Relaxed crystal structures

AsSBr (P21/c), relaxed in r2SCAN+D4:
{"group": "P2_1/c", "cell": {"a": 8.447, "b": 4.171, "c": 11.95, "beta": 130.44}, "sites": [["As", "4e", 0.2172, 0.3344, 0.3609], ["S", "4e", 0.0799, 0.5427, 0.6817], ["Br", "4e", 0.3506, 0.4816, 0.0777]]}

LuSBr (Pmmn), relaxed in rev-vdW-DF2:
{"group": "Pmmn", "origin": 2, "cell": {"a": 3.932, "b": 5.271, "c": 8.039}, "sites": [["Lu", "2a", 0.25, 0.25, 0.1349], ["S", "2b", 0.25, 0.75, 0.0921], ["Br", "2b", 0.75, 0.25, 0.3751]]}

Lu3TeS2Br3 (P21/m), relaxed in r2SCAN+D4:
{"group": "P2_1/m", "cell": {"a": 16.431, "b": 4.001, "c": 8.286, "beta": 88.44}, "sites": [["Lu", "2e", 0.8992, 0.25, 0.1183], ["Lu", "2e", 0.2634, 0.25, 0.1539], ["Lu", "2e", 0.5812, 0.25, 0.1261], ["Te", "2e", 0.0817, 0.25, 0.1505], ["S", "2e", 0.4212, 0.25, 0.0904], ["S", "2e", 0.7409, 0.25, 0.0632], ["Br", "2e", 0.8852, 0.75, 0.3441], ["Br", "2e", 0.2709, 0.75, 0.3822], ["Br", "2e", 0.5801, 0.75, 0.3557]]}

La3TeS2Br3 (P21/m), relaxed in r2SCAN+D4:
{"group": "P2_1/m", "cell": {"a": 17.087, "b": 4.646, "c": 7.661, "beta": 71.31}, "sites": [["La", "2e", 0.8701, 0.25, 0.1962], ["La", "2e", 0.2407, 0.25, 0.1905], ["La", "2e", 0.5546, 0.25, 0.1881], ["Te", "2e", 0.0728, 0.25, 0.0989], ["S", "2e", 0.4177, 0.25, 0.0447], ["S", "2e", 0.7338, 0.25, 0.049], ["Br", "2e", 0.9002, 0.75, 0.4341], ["Br", "2e", 0.2743, 0.75, 0.4312], ["Br", "2e", 0.5866, 0.75, 0.4333]]}
